Relaxed surfaces of HgCl2 (Pnma)

Miller indices refer to the conventional cell with roughly a = 12.5 Å, b = 5.8 Å, c = 4.2 Å. A slab's termination, or an adsorbate's site, needn't be the most stable one. Unless it was free, the lattice is the bulk crystal's, which may come from another functional.

A (210) slab (24 Cl and 12 Hg atoms), relaxed in r2SCAN+rVV10:
36
Lattice="4.3392 0 0 0 17.3212 0 0 0 25.2764" pbc="T T F"
Cl 3.425 1.711 7.146
Cl 4.021 6.001 7.09
Cl 3.083 10.372 7.146
Cl 2.488 14.661 7.09
Hg 2.006 0.448 8.433
Hg 2.564 4.793 8.394
Hg 0.163 9.108 8.433
Hg 3.945 13.453 8.394
Cl 1.032 3.518 9.565
Cl 1.636 7.78 9.612
Cl 1.138 12.179 9.565
Cl 0.534 16.441 9.612
Cl 2.733 1.469 11.428
Cl 3.476 5.784 11.424
Cl 3.776 10.129 11.428
Cl 3.033 14.444 11.424
Hg 4.176 0.146 12.648
Hg 2.006 4.477 12.629
Hg 2.333 8.806 12.648
Hg 0.163 13.137 12.629
Cl 0.564 3.154 13.848
Cl 1.606 11.814 13.848
Cl 0.863 7.499 13.852
Cl 1.306 16.16 13.852
Cl 3.201 1.104 15.711
Cl 2.703 5.503 15.664
Cl 3.308 9.765 15.711
Cl 3.805 14.163 15.664
Hg 4.176 4.175 16.844
Hg 2.333 12.835 16.844
Hg 1.776 8.49 16.882
Hg 0.394 17.151 16.882
Cl 1.256 2.911 18.131
Cl 0.914 11.572 18.131
Cl 0.318 7.282 18.186
Cl 1.851 15.943 18.186

A (210) slab (24 Cl and 12 Hg atoms), relaxed in r2SCAN+rVV10 with the first 16 atoms held:
36
Lattice="4.3392 0 0 0 17.3212 0 0 0 27.0581" pbc="T T F"
Hg 2.358 4.792 11.347
Hg 4.151 13.452 11.347
Hg 1.981 0.415 11.39
Hg 0.188 9.076 11.39
Cl 0.913 3.495 12.56
Cl 1.612 7.764 12.617
Cl 1.257 12.155 12.56
Cl 0.557 16.424 12.617
Cl 2.727 1.481 14.442
Cl 3.782 10.142 14.442
Cl 3.427 5.75 14.499
Cl 3.082 14.411 14.499
Hg 4.151 0.169 15.668
Hg 1.981 4.453 15.711
Hg 2.358 8.83 15.668
Hg 0.188 13.114 15.711
Cl 4.034 5.426 6.321
Cl 2.474 14.086 6.321
Hg 2.542 6.871 7.28
Hg 3.967 15.532 7.28
Cl 1.034 8.383 8.129
Cl 1.136 17.044 8.129
Cl 3.83 6.024 10.077
Cl 2.678 14.685 10.077
Cl 3.327 1.803 10.157
Cl 3.182 10.463 10.157
Cl 1.012 7.442 16.901
Cl 1.157 16.103 16.901
Cl 0.509 3.221 16.981
Cl 1.661 11.881 16.981
Cl 3.306 0.862 18.929
Cl 3.203 9.522 18.929
Hg 1.797 2.373 19.778
Hg 0.372 11.034 19.778
Cl 0.305 3.819 20.737
Cl 1.865 12.48 20.737

A (110) slab (16 Cl and 8 Hg atoms), relaxed in r2SCAN+rVV10 with the first 10 atoms held:
24
Lattice="4.3392 0 0 0 13.9679 0 0 0 24.9923" pbc="T T F"
Hg 1.981 4.896 10.5
Cl 3.782 10.698 11.053
Cl 0.557 3.27 11.261
Hg 2.358 9.072 11.813
Cl 3.082 0.773 12.428
Cl 0.913 7.463 12.565
Hg 0.188 13.132 13.179
Cl 2.727 4.966 13.732
Cl 1.612 11.505 13.94
Hg 4.151 3.34 14.492
Cl 3.191 12.501 7.135
Hg 0.267 10.89 7.975
Cl 2.516 2.409 8.316
Cl 1.696 9.171 8.502
Hg 3.981 0.877 9.216
Cl 3.459 6.446 9.678
Cl 1.168 13.273 9.979
Cl 3.338 8.931 15.013
Cl 1.29 1.79 15.314
Hg 1.811 7.359 15.776
Cl 3.865 13.033 16.49
Cl 0.347 5.827 16.676
Hg 2.437 11.314 17.017
Cl 1.021 9.703 17.857

A (310) slab (32 Cl and 16 Hg atoms), relaxed in r2SCAN+rVV10 with the first 24 atoms held:
48
Lattice="4.3392 0 0 0 21.7919 0 0 0 29.8569" pbc="T T F"
Cl 1.612 11.387 11.694
Hg 1.981 3.941 11.949
Cl 3.082 18.275 12.221
Cl 0.913 7.191 12.485
Hg 4.151 21.525 12.756
Cl 3.782 14.079 13.012
Cl 0.557 2.898 13.411
Hg 0.188 17.244 13.666
Cl 3.427 9.786 13.938
Cl 1.257 20.494 14.202
Hg 2.358 13.036 14.473
Cl 2.727 5.591 14.729
Cl 1.612 16.201 15.128
Hg 1.981 8.755 15.383
Cl 3.082 1.298 15.655
Cl 0.913 12.006 15.919
Hg 4.151 4.548 16.191
Cl 3.782 18.894 16.446
Cl 0.557 7.713 16.845
Hg 0.188 0.267 17.1
Cl 3.427 14.601 17.372
Cl 1.257 3.517 17.636
Hg 2.358 17.851 17.908
Cl 2.727 10.405 18.163
Cl 3.824 21.594 7.305
Cl 2.59 17.543 7.854
Cl 3.1 13.458 8.746
Hg 2.278 20.634 8.697
Hg 4.034 16.646 9.404
Cl 3.922 9.156 9.599
Cl 0.737 19.699 10.16
Hg 0.152 12.453 10.266
Cl 3.384 4.924 10.429
Cl 1.219 15.665 10.833
Hg 2.45 8.22 11.099
Cl 2.708 0.776 11.276
Cl 1.632 21.016 18.581
Hg 1.889 13.572 18.758
Cl 3.12 6.127 19.024
Cl 0.955 16.868 19.427
Hg 4.187 9.339 19.591
Cl 3.603 2.093 19.697
Cl 0.417 12.636 20.258
Hg 0.305 5.146 20.453
Cl 1.239 8.333 21.111
Hg 2.061 1.158 21.16
Cl 1.749 4.249 22.003
Cl 0.515 0.197 22.552

A (010) slab (16 Cl and 8 Hg atoms), relaxed in r2SCAN+rVV10:
24
Lattice="4.3392 0 0 0 12.6543 0 0 0 23.0107" pbc="T T F"
Cl 2.693 3.446 7.097
Cl 0.872 6.254 7.108
Cl 3.816 9.773 7.097
Cl 1.298 12.581 7.108
Hg 4.152 1.676 7.274
Hg 2.357 8.003 7.274
Cl 3.088 0.237 10.048
Hg 1.962 4.779 9.986
Cl 3.421 6.564 10.048
Hg 0.208 11.107 9.986
Cl 0.517 2.984 10.055
Cl 1.653 9.311 10.055
Hg 4.132 1.548 13.024
Cl 2.686 3.343 12.955
Cl 0.918 6.09 12.963
Hg 2.377 7.875 13.024
Cl 3.823 9.67 12.955
Cl 1.252 12.417 12.963
Hg 1.983 4.652 15.737
Hg 0.187 10.979 15.737
Cl 3.041 0.073 15.903
Cl 0.523 2.882 15.914
Cl 3.467 6.4 15.903
Cl 1.647 9.209 15.914

A (100) slab (8 Cl and 4 Hg atoms), relaxed in r2SCAN+rVV10:
12
Lattice="4.3392 0 0 0 5.9138 0 0 0 27.1181" pbc="T T F"
Cl 3.743 1.478 7.439
Hg 2.178 1.478 9.117
Cl 2.641 4.435 10.021
Cl 0.674 1.478 10.896
Hg 4.067 4.435 11.85
Cl 3.083 1.478 13.548
Cl 1.256 4.435 13.571
Hg 0.272 1.478 15.268
Cl 3.665 4.435 16.222
Cl 1.698 1.478 17.097
Hg 2.161 4.435 18.001
Cl 0.596 4.435 19.679

A (111) slab (32 Cl and 16 Hg atoms), relaxed in r2SCAN+rVV10:
48
Lattice="7.335 0 0 2.567 13.129 0 0 0 27.9818" pbc="T T F"
Cl 5.154 0.808 7.34
Cl 2.355 10.242 7.74
Cl 6.006 11.027 7.986
Hg 5.139 9.013 8.662
Cl 8.152 7.308 8.848
Hg 3.911 1.976 8.873
Cl 4.374 6.875 9.103
Hg 8.72 11.669 9.268
Hg 7.177 5.432 9.723
Cl 2.662 3.466 10.12
Cl 4.324 13.046 10.176
Cl 6.323 3.353 10.286
Cl 5.326 0.016 10.892
Cl 7.18 9.394 11.144
Cl 3.508 9.997 11.232
Hg 2.655 7.921 11.772
Hg 0.966 1.237 11.89
Cl 1.793 5.851 12.339
Cl 5.634 6.394 12.326
Hg 6.322 10.901 12.667
Hg 4.698 4.353 12.887
Cl 3.786 2.315 13.437
Cl 7.491 2.585 13.577
Cl 9.285 11.968 13.867
Cl 5.385 12.426 14.115
Cl 4.612 8.679 14.404
Cl 8.317 8.95 14.545
Hg 7.405 6.911 15.095
Hg 5.781 0.364 15.315
Cl 2.975 5.414 15.643
Cl 6.469 4.87 15.656
Hg 3.802 10.027 16.092
Hg 2.113 3.344 16.209
Cl 1.26 1.267 16.75
Cl 4.923 1.871 16.838
Cl 6.777 11.248 17.09
Cl 5.78 7.911 17.696
Cl 3.011 11.348 17.806
Cl 2.106 7.798 17.862
Hg 4.926 5.833 18.259
Hg 5.95 12.725 18.714
Cl 7.729 4.389 18.879
Cl 3.951 3.956 19.134
Hg 8.192 9.289 19.109
Hg 6.964 2.251 19.32
Cl 6.097 0.237 19.996
Cl 2.413 1.022 20.242
Cl 6.949 10.457 20.642

A (211) slab (32 Cl and 16 Hg atoms), relaxed in r2SCAN+rVV10 with the first 14 atoms held:
48
Lattice="7.335 0 0 -2.201 14.4599 0 0 0 27.3683" pbc="T T F"
Hg 1.486 11.852 12.005
Hg 1.081 0.915 12.302
Cl -0.238 9.143 13.193
Cl 3.429 9.573 13.431
Cl 4.503 12.692 13.484
Cl 5.603 5.746 13.641
Hg 2.587 7.446 13.567
Cl 1.732 5.328 13.727
Hg 4.748 3.628 13.802
Cl 3.906 1.501 13.937
Cl 0.631 12.842 13.884
Cl 0.238 1.931 14.175
Hg -1.081 10.159 15.067
Hg 3.648 13.682 15.363
Cl 4.63 12.354 7.106
Cl 5.098 1.629 7.613
Cl 1.016 13.218 7.556
Cl -0.845 9.029 7.83
Hg -0.016 11.183 7.817
Hg 3.792 13.423 8.962
Hg 3.95 2.405 9.441
Cl 2.318 10.794 10.118
Cl 1.808 0.051 10.301
Cl 4.561 6.957 10.557
Hg 5.301 9.145 10.58
Cl -1.412 11.388 10.633
Cl 1.009 7.498 10.685
Cl 5.307 0.032 10.92
Cl 6.471 3.31 10.996
Hg -0.019 5.466 10.988
Cl 2.788 3.554 11.075
Cl 4.547 7.52 16.293
Hg 0.019 5.608 16.38
Cl 0.864 7.764 16.373
Cl 2.028 11.042 16.448
Cl 6.326 3.576 16.683
Cl -0.789 14.146 16.736
Hg 2.034 1.929 16.788
Cl 2.774 4.117 16.811
Cl 5.527 11.023 17.068
Cl 5.017 0.28 17.25
Hg 3.385 8.669 17.927
Hg 1.342 12.111 18.406
Cl 0.845 2.045 19.539
Hg 5.15 14.351 19.552
Cl 2.237 9.445 19.755
Cl 4.118 12.316 19.813
Cl 0.504 13.18 20.263

A (101) slab (24 Cl and 12 Hg atoms), relaxed in r2SCAN+rVV10:
36
Lattice="5.9138 0 0 0 13.3776 0 0 0 27.6108" pbc="T T F"
Cl 4.435 10.664 7.084
Cl 1.478 0.252 8.439
Cl 4.435 7.363 8.522
Hg 4.435 11.831 9.029
Cl 1.478 10.498 9.531
Hg 4.435 5.319 9.557
Hg 1.478 8.288 10.128
Cl 4.435 3.11 10.222
Hg 1.478 1.258 10.492
Cl 1.478 6.013 10.605
Cl 4.435 13.139 10.949
Cl 4.435 9.22 11.199
Cl 1.478 2.552 12.403
Cl 1.478 12.138 12.593
Cl 4.435 5.927 12.673
Hg 4.435 10.543 13.085
Cl 1.478 8.951 13.324
Hg 4.435 3.74 13.418
Hg 1.478 6.822 14.192
Cl 4.435 1.612 14.287
Hg 1.478 0.02 14.526
Cl 1.478 4.635 14.937
Cl 4.435 11.802 15.018
Cl 4.435 8.011 15.208
Cl 1.478 1.342 16.412
Cl 1.478 10.801 16.662
Cl 4.435 4.549 17.006
Hg 4.435 9.305 17.119
Cl 1.478 7.453 17.388
Hg 4.435 2.275 17.483
Cl 4.435 0.064 18.08
Hg 1.478 5.244 18.054
Hg 1.478 12.109 18.582
Cl 1.478 3.2 19.089
Cl 4.435 10.311 19.172
Cl 1.478 13.276 20.527

A (001) slab (24 Cl and 12 Hg atoms), relaxed in r2SCAN+rVV10:
36
Lattice="5.9138 0 0 0 12.6543 0 0 0 28.2124" pbc="T T F"
Cl 4.435 9.166 7.146
Cl 1.478 12.39 7.358
Hg 4.435 10.976 8.513
Hg 1.478 1.318 9.014
Cl 1.478 9.868 9.439
Cl 4.435 6.546 9.572
Cl 4.435 0.268 9.794
Cl 1.478 3.211 10.334
Hg 1.478 8.023 10.793
Hg 4.435 4.891 11.151
Cl 4.435 9.252 11.467
Cl 1.478 12.437 11.775
Cl 1.478 6.113 12.098
Cl 4.435 3.068 12.564
Hg 4.435 11.076 12.869
Hg 1.478 1.609 13.187
Cl 1.478 9.733 13.581
Cl 4.435 6.6 13.965
Cl 4.435 0.272 14.248
Cl 1.478 3.406 14.631
Hg 1.478 7.936 15.025
Hg 4.435 4.749 15.344
Cl 4.435 9.395 15.649
Cl 1.478 12.441 16.115
Cl 1.478 6.11 16.438
Cl 4.435 2.924 16.746
Hg 4.435 11.218 17.061
Hg 1.478 1.696 17.419
Cl 1.478 9.538 17.878
Cl 4.435 6.595 18.418
Cl 4.435 0.219 18.64
Cl 1.478 3.541 18.774
Hg 1.478 7.645 19.198
Hg 4.435 4.649 19.7
Cl 1.478 6.063 20.855
Cl 4.435 2.839 21.067

A (011) slab (24 Cl and 12 Hg atoms), relaxed in r2SCAN+rVV10 with the first 16 atoms held:
36
Lattice="7.335 0 0 0 12.6543 0 0 0 24.9131" pbc="T T F"
Cl 5.603 6.489 10.568
Cl 1.936 12.492 10.568
Cl 5.399 0.162 10.846
Cl 1.732 6.165 10.846
Hg 1.081 1.613 11.734
Hg 4.748 4.714 11.734
Cl 4.53 9.245 12.031
Cl 0.862 9.736 12.031
Cl 3.906 2.918 12.882
Cl 0.238 3.409 12.882
Hg 0.02 7.941 13.179
Hg 3.687 11.041 13.179
Cl 3.036 6.489 14.067
Cl 6.704 12.492 14.067
Cl 2.832 0.162 14.345
Cl 6.5 6.165 14.345
Cl 1.417 6.456 7.221
Cl 5.085 12.526 7.221
Hg 4.017 1.442 8.505
Hg 0.35 4.885 8.505
Cl 6.957 9.057 8.631
Cl 3.289 9.925 8.631
Cl 6.573 3.069 9.411
Cl 2.905 3.258 9.411
Hg 2.41 8.101 9.721
Hg 6.078 10.881 9.721
Hg 6.025 1.774 15.192
Hg 2.358 4.554 15.192
Cl 1.863 9.396 15.502
Cl 5.53 9.585 15.502
Cl 1.479 2.73 16.282
Cl 5.146 3.598 16.282
Hg 4.418 7.769 16.408
Hg 0.751 11.212 16.408
Cl 7.018 0.129 17.692
Cl 3.351 6.198 17.692

A (201) slab (24 Cl and 12 Hg atoms), relaxed in r2SCAN+rVV10 with the first 20 atoms held:
36
Lattice="5.9138 0 0 0 15.3442 0 0 0 27.8124" pbc="T T F"
Hg 1.478 1.224 11.396
Hg 4.435 5.008 11.36
Cl 4.435 2.722 11.518
Cl 4.435 14.767 11.456
Cl 1.478 10.168 12.715
Hg 4.435 11.666 12.838
Cl 1.478 13.467 12.778
Hg 1.478 7.882 12.874
Cl 1.478 5.601 13.062
Cl 1.478 1.9 13.585
Cl 4.435 8.536 14.227
Cl 4.435 4.835 14.75
Hg 4.435 2.554 14.938
Cl 4.435 12.313 15.034
Hg 1.478 14.114 14.974
Cl 4.435 0.268 15.097
Cl 1.478 7.714 16.294
Hg 4.435 9.212 16.417
Cl 1.478 11.013 16.357
Hg 1.478 5.428 16.453
Cl 4.435 13.451 7.065
Cl 1.478 0.786 9.157
Hg 4.435 14.072 9.247
Cl 1.478 8.228 9.482
Cl 1.478 12.804 9.465
Hg 1.478 10.512 9.574
Cl 4.435 10.921 10.646
Cl 4.435 7.272 11.154
Cl 1.478 3.164 16.658
Cl 1.478 14.859 17.167
Hg 4.435 15.268 18.238
Cl 4.435 2.208 18.33
Cl 4.435 12.976 18.347
Hg 1.478 11.708 18.566
Cl 4.435 9.649 18.656
Cl 1.478 12.329 20.747

A (301) slab (32 Cl and 16 Hg atoms), relaxed in r2SCAN+rVV10 with the first 32 atoms held:
48
Lattice="5.9138 0 0 0 18.1546 0 0 0 30.3501" pbc="T T F"
Cl 4.435 17.366 11.63
Hg 1.478 10.337 11.664
Hg 1.478 0.99 11.926
Cl 1.478 12.61 11.959
Cl 4.435 2.434 12.342
Hg 4.435 14.054 12.375
Hg 4.435 4.706 12.637
Cl 1.478 15.832 12.671
Cl 4.435 6.98 12.903
Cl 4.435 10.712 13.119
Cl 1.478 1.22 14.206
Cl 1.478 4.952 14.423
Hg 1.478 7.226 14.688
Cl 4.435 14.255 14.655
Cl 1.478 9.498 14.983
Hg 1.478 16.033 14.951
Hg 4.435 10.942 15.399
Cl 4.435 17.477 15.367
Hg 4.435 1.595 15.662
Cl 1.478 12.72 15.695
Cl 4.435 3.869 15.927
Cl 4.435 7.6 16.144
Cl 1.478 16.263 17.231
Cl 1.478 1.84 17.447
Hg 1.478 4.114 17.713
Cl 4.435 11.143 17.68
Cl 1.478 6.387 18.008
Hg 1.478 12.921 17.975
Hg 4.435 7.831 18.424
Cl 4.435 14.365 18.391
Cl 1.478 9.609 18.72
Hg 4.435 16.638 18.686
Cl 4.435 16.971 7.066
Cl 1.478 11.186 8.626
Hg 1.478 13.451 9.012
Cl 1.478 15.739 9.228
Hg 4.435 17.124 9.327
Cl 1.478 0.956 9.645
Cl 4.435 13.739 10.084
Cl 1.478 8.076 11.381
Cl 4.435 0.745 18.969
Cl 1.478 13.236 20.266
Cl 4.435 7.865 20.705
Hg 1.478 9.851 21.023
Cl 4.435 11.236 21.122
Hg 4.435 13.524 21.338
Cl 4.435 15.789 21.724
Cl 1.478 10.004 23.284

A (210) slab (40 Cl and 20 Hg atoms), relaxed in r2SCAN+rVV10 with the first 20 atoms held:
60
Lattice="4.3392 0 0 0 17.3212 0 0 0 33.9172" pbc="T T F"
Cl 0.913 7.533 13.829
Cl 1.257 16.193 13.829
Cl 0.557 3.141 13.886
Cl 1.612 11.802 13.886
Cl 2.727 5.519 15.711
Cl 3.782 14.18 15.711
Cl 3.082 1.128 15.768
Cl 3.427 9.788 15.768
Hg 4.151 4.207 16.937
Hg 2.358 12.868 16.937
Hg 1.981 8.491 16.98
Hg 0.188 17.152 16.98
Cl 1.257 2.91 18.149
Cl 0.913 11.571 18.149
Cl 0.557 7.18 18.206
Cl 1.612 15.84 18.206
Cl 3.782 0.897 20.031
Cl 2.727 9.557 20.031
Cl 3.082 5.166 20.088
Cl 3.427 13.827 20.088
Cl 4.027 6.05 7.087
Cl 2.482 14.711 7.087
Cl 3.419 1.72 7.157
Cl 3.089 10.381 7.157
Hg 1.992 0.462 8.44
Hg 2.568 4.837 8.386
Hg 0.177 9.123 8.44
Hg 3.941 13.497 8.386
Cl 1.029 3.566 9.552
Cl 1.652 7.8 9.627
Cl 1.141 12.227 9.552
Cl 0.518 16.461 9.627
Cl 2.695 1.514 11.421
Cl 3.814 10.175 11.421
Cl 3.47 5.774 11.465
Cl 3.039 14.435 11.465
Hg 4.131 0.182 12.634
Hg 2.378 8.842 12.634
Hg 1.995 4.468 12.662
Hg 0.175 13.129 12.662
Hg 0.208 3.856 21.283
Hg 4.164 8.231 21.255
Hg 1.961 12.517 21.283
Hg 2.345 16.891 21.255
Cl 1.644 2.524 22.496
Cl 1.3 6.924 22.452
Cl 0.525 11.185 22.496
Cl 0.869 15.585 22.452
Cl 3.822 4.899 24.29
Cl 2.687 13.559 24.29
Cl 3.311 0.472 24.365
Cl 3.198 9.132 24.365
Hg 2.347 3.576 25.477
Hg 0.398 7.862 25.531
Hg 4.162 12.236 25.477
Hg 1.771 16.523 25.531
Cl 0.92 2.318 26.76
Cl 1.857 6.648 26.83
Cl 1.25 10.978 26.76
Cl 0.312 15.309 26.83
